Relaxed point defects in Ba2LiOsO6 (Fm-3m)

Each is one defect in a periodic cell, named by the atoms that it adds and removes. Nearby atoms may have rearranged, and its site needn't be the most stable one. Unless it was free, the lattice is the bulk crystal's, which may come from another functional.

One O vacancy (Ba12Li6O35Os6, net moment 8 μB), relaxed in r2SCAN:
59
Lattice="4.0496 4.0493 8.0987 -4.0496 8.0987 4.0493 -8.0992 -4.0493 4.0493" pbc="T T T"
Ba -2.098 2.046 2.147
Os -0.053 4.083 4.041
O -4.057 6.135 4.043
O -5.988 -0.055 4.061
Os -4.094 -0.011 4.081
O -2.202 0.017 4.091
O -4.115 1.899 4.075
O -0.036 2.175 4.062
Li -4.099 3.969 4.096
O -1.93 4.077 4.068
Os -4.064 7.924 4.05
O -8.123 4.096 5.934
O -0.009 4.096 5.944
O -4.091 0.01 5.967
O -4.072 8.051 5.972
Ba -6.097 2.048 6.077
Ba -2.044 2.041 6.078
Ba -6.044 -1.988 6.203
O -8.138 -0.028 6.181
O -4.071 4.088 6.222
Ba -6.117 6.072 6.164
Ba -2.015 6.065 6.161
Li -4.023 0.037 8.144
O -6.264 0.061 8.088
O -8.196 1.952 8.066
O 0.066 1.976 8.095
O -4.067 2.188 8.096
Li -7.987 4.112 8.106
O -5.978 4.081 8.105
Os -4.067 4.068 8.115
O -2.157 4.084 8.099
Li -0.143 4.098 8.084
O 2.352 4.545 8.101
O -10.488 4.563 8.109
O -8.104 6.197 8.127
O -0.027 6.202 8.117
Li -4.06 8.118 8.076
O -1.901 8.119 8.131
Os 0.011 8.087 8.114
O -4.069 5.945 8.16
Ba -6.149 2.073 10.019
Ba -1.981 2.081 10.02
O -4.06 4.005 10.028
O 0.009 8.109 9.994
Ba -2.076 10.123 10.043
Ba -6.082 6.104 10.146
Ba -2.038 6.094 10.14
O -4.06 -0.021 10.232
O -8.129 4.049 10.271
O -0.007 4.058 10.28
O -4.045 8.137 10.266
O -6.175 4.005 12.147
Li -4.06 4.325 12.13
O -8.068 5.941 12.148
O -4.045 6.24 12.147
O -5.927 8.171 12.132
Os -4.029 8.16 12.142
O -2.144 8.143 12.161
Ba -6.045 6.075 14.083
